Relaxed surfaces of Mn5GeB2 (I4/mcm)

Miller indices refer to the conventional cell with roughly a = 5.6 Å, c = 10.5 Å. A slab's termination, or an adsorbate's site, needn't be the most stable one. Unless it was free, the lattice is the bulk crystal's, which may come from another functional.

A (110) slab (12 B, 6 Ge and 30 Mn atoms, net moment 59.8 μB), relaxed in r2SCAN with the first 25 atoms held:
48
Lattice="6.6993 0 0 -1.9435 6.4112 0 0 0 25.8355" pbc="T T F"
Mn 4.629 4.021 5.915
Mn 2.505 5.596 5.915
Ge 4.539 1.603 6.123
Ge 0.217 4.808 6.123
Mn 0.117 0.157 6.352
Mn 2.261 3.048 6.352
Mn 2.519 0.616 7.308
Mn -0.141 2.589 7.308
B 3.567 4.808 7.642
Mn 5.2 0.368 8.458
B 0.653 0.88 8.538
B 1.725 2.326 8.538
Mn 3.877 2.837 8.458
Mn 1.591 4.533 8.458
Mn -1.156 5.083 8.458
B 3.567 4.808 9.463
Mn 2.324 0.761 9.881
Mn 0.053 2.445 9.881
Mn 0 0 10.515
Ge 4.539 1.603 10.515
Mn 2.378 3.206 10.515
Ge 0.217 4.808 10.515
Mn 4.702 3.966 11.148
Mn 2.431 5.651 11.148
B 1.189 1.603 11.567
Mn 5.926 1.372 12.524
Mn 3.151 1.834 12.524
Mn 0.841 3.548 12.524
B 3.004 4.049 12.493
B 4.13 5.568 12.493
Mn -0.406 6.069 12.524
B 1.189 1.603 13.45
Mn 4.728 3.947 13.83
Mn 2.406 5.67 13.83
Mn 0.001 0.002 14.448
Mn 2.377 3.204 14.448
Ge 4.539 1.603 14.579
Ge 0.217 4.808 14.579
Mn 2.32 0.763 15.165
Mn 0.057 2.442 15.165
B 3.567 4.808 15.438
B 0.651 0.878 16.384
B 1.727 2.328 16.384
Mn 5.315 0.31 16.544
Mn 3.763 2.895 16.544
Mn 1.679 4.441 16.544
Mn -1.245 5.176 16.544
B 3.567 4.808 17.252

A (110) slab with N added as an adsorbate (12 B, 6 Ge, 30 Mn and 1 N atoms, net moment 60.4 μB), relaxed in r2SCAN with the first 23 atoms held:
49
Lattice="6.6993 0 0 -1.9435 6.4112 0 0 0 25.8355" pbc="T T F"
B 3.567 4.808 6.067
Mn 5.312 0.313 6.785
Mn 3.765 2.893 6.785
Mn 1.676 4.442 6.785
Mn -1.241 5.175 6.785
B 0.653 0.881 6.942
B 1.725 2.325 6.942
B 3.567 4.808 7.869
Mn 2.327 0.758 8.162
Mn 0.051 2.447 8.162
Ge 4.539 1.603 8.768
Ge 0.217 4.808 8.768
Mn 0.007 0.009 8.875
Mn 2.371 3.197 8.875
Mn 4.702 3.966 9.463
Mn 2.431 5.651 9.463
B 1.189 1.603 9.881
Mn 5.941 1.351 10.825
Mn 3.136 1.855 10.825
Mn 0.865 3.539 10.825
B 3.005 4.05 10.825
B 4.129 5.566 10.825
Mn -0.431 6.078 10.825
B 1.189 1.603 11.762
Mn 4.698 3.969 12.19
Mn 2.436 5.647 12.19
Ge 4.539 1.603 12.84
Mn 2.383 3.212 12.817
Ge 0.217 4.808 12.84
Mn 4.751 6.404 12.817
Mn 2.345 0.745 13.394
Mn 0.033 2.46 13.394
B 3.567 4.808 13.896
B 0.646 0.87 14.692
B 1.732 2.335 14.692
Mn 5.203 0.366 14.891
Mn 3.875 2.839 14.891
Mn 1.594 4.532 14.891
Mn -1.159 5.085 14.891
B 3.567 4.808 15.736
Mn 2.356 0.737 16.082
Mn 0.023 2.467 16.082
Mn 0.07 0.093 17.052
Ge 4.539 1.602 17.133
Mn 2.309 3.112 17.052
Ge 0.218 4.808 17.133
N 1.19 1.603 17.355
Mn 4.659 3.998 17.488
Mn 2.477 5.617 17.487

A (110) slab with N added as an adsorbate (12 B, 6 Ge, 30 Mn and 1 N atoms, net moment 58.5 μB), relaxed in r2SCAN with the first 23 atoms held:
49
Lattice="6.6993 0 0 -1.9435 6.4112 0 0 0 25.8355" pbc="T T F"
B 3.567 4.808 6.067
Mn 5.312 0.313 6.785
Mn 3.765 2.893 6.785
Mn 1.676 4.442 6.785
Mn -1.241 5.175 6.785
B 0.653 0.881 6.942
B 1.725 2.325 6.942
B 3.567 4.808 7.869
Mn 2.327 0.758 8.162
Mn 0.051 2.447 8.162
Ge 4.539 1.603 8.768
Ge 0.217 4.808 8.768
Mn 0.007 0.009 8.875
Mn 2.371 3.197 8.875
Mn 4.702 3.966 9.463
Mn 2.431 5.651 9.463
B 1.189 1.603 9.881
Mn 5.941 1.351 10.825
Mn 3.136 1.855 10.825
Mn 0.865 3.539 10.825
B 3.005 4.05 10.825
B 4.129 5.566 10.825
Mn -0.431 6.078 10.825
B 1.189 1.603 11.763
Mn 4.703 3.961 12.181
Mn 2.426 5.65 12.181
Ge 4.541 1.594 12.833
Mn 2.383 3.213 12.819
Ge 0.208 4.808 12.833
Mn 4.752 6.406 12.831
Mn 2.326 0.756 13.41
Mn 0.049 2.445 13.41
B 3.575 4.819 13.881
B 0.661 0.891 14.816
B 1.732 2.336 14.758
Mn 3.887 2.854 14.849
Mn 1.604 4.547 14.849
Mn 5.216 0.371 14.895
Mn -1.158 5.099 14.895
B 3.551 4.788 15.679
Mn 2.575 0.614 15.977
Mn -0.16 2.642 15.977
Mn 2.268 3.058 16.932
Mn 0.195 0.263 17.074
Ge 4.512 1.685 17.148
Ge 0.303 4.807 17.148
Mn 4.654 4.124 17.423
Mn 2.596 5.65 17.423
N 4.134 5.574 18.374

A (110) slab with O added as an adsorbate (12 B, 6 Ge, 30 Mn and 1 O atoms, net moment 58.4 μB), relaxed in r2SCAN with the first 23 atoms held:
49
Lattice="6.6993 0 0 -1.9435 6.4112 0 0 0 25.8355" pbc="T T F"
B 3.567 4.808 6.067
Mn 5.312 0.313 6.785
Mn 3.765 2.893 6.785
Mn 1.676 4.442 6.785
Mn -1.241 5.175 6.785
B 0.653 0.881 6.942
B 1.725 2.325 6.942
B 3.567 4.808 7.869
Mn 2.327 0.758 8.162
Mn 0.051 2.447 8.162
Ge 4.539 1.603 8.768
Ge 0.217 4.808 8.768
Mn 0.007 0.009 8.875
Mn 2.371 3.197 8.875
Mn 4.702 3.966 9.463
Mn 2.431 5.651 9.463
B 1.189 1.603 9.881
Mn 5.941 1.351 10.825
Mn 3.136 1.855 10.825
Mn 0.865 3.539 10.825
B 3.005 4.05 10.825
B 4.129 5.566 10.825
Mn -0.431 6.078 10.825
B 1.189 1.603 11.758
Mn 4.704 3.96 12.18
Mn 2.425 5.651 12.18
Ge 4.543 1.595 12.845
Mn 2.383 3.213 12.818
Ge 0.208 4.81 12.845
Mn 4.752 6.406 12.825
Mn 2.327 0.76 13.4
Mn 0.052 2.447 13.4
B 3.576 4.821 13.877
B 0.657 0.887 14.783
B 1.727 2.328 14.758
Mn 5.236 0.368 14.908
Mn 3.868 2.858 14.861
Mn 1.613 4.531 14.861
Mn -1.168 5.117 14.908
B 3.556 4.795 15.675
Mn 2.545 0.623 15.985
Mn -0.142 2.617 15.985
Mn 2.213 2.984 17.001
Ge 4.515 1.682 17.116
Ge 0.299 4.809 17.116
Mn 0.23 0.31 17.276
Mn 4.678 4.088 17.413
Mn 2.555 5.664 17.412
O 4.07 5.487 18.493

A (110) slab (12 B, 6 Ge and 30 Mn atoms, net moment 60.1 μB), relaxed in r2SCAN with the first 23 atoms held:
48
Lattice="6.6993 0 0 -1.9435 6.4112 0 0 0 25.8355" pbc="T T F"
B 3.567 4.808 6.067
Mn 5.312 0.313 6.785
Mn 3.765 2.893 6.785
Mn 1.676 4.442 6.785
Mn -1.241 5.175 6.785
B 0.653 0.881 6.942
B 1.725 2.325 6.942
B 3.567 4.808 7.869
Mn 2.327 0.758 8.162
Mn 0.051 2.447 8.162
Ge 4.539 1.603 8.768
Ge 0.217 4.808 8.768
Mn 0.007 0.009 8.875
Mn 2.371 3.197 8.875
Mn 4.702 3.966 9.463
Mn 2.431 5.651 9.463
B 1.189 1.603 9.881
Mn 5.941 1.351 10.825
Mn 3.136 1.855 10.825
Mn 0.865 3.539 10.825
B 3.005 4.05 10.825
B 4.129 5.566 10.825
Mn -0.431 6.078 10.825
B 1.189 1.603 11.762
Mn 4.703 3.967 12.185
Mn 2.432 5.651 12.185
Ge 4.539 1.603 12.835
Mn 2.384 3.213 12.825
Ge 0.217 4.809 12.835
Mn 4.751 6.405 12.825
Mn 2.329 0.758 13.405
Mn 0.049 2.449 13.405
B 3.567 4.809 13.891
B 0.655 0.883 14.773
B 1.724 2.325 14.772
Mn 5.203 0.366 14.879
Mn 3.877 2.843 14.879
Mn 1.595 4.535 14.879
Mn -1.16 5.085 14.879
B 3.567 4.81 15.703
Mn 2.522 0.617 16.003
Mn -0.142 2.592 16.003
Mn 0.121 0.163 16.972
Mn 2.26 3.047 16.971
Ge 4.539 1.605 17.199
Ge 0.219 4.81 17.199
Mn 4.632 4.021 17.427
Mn 2.504 5.6 17.427
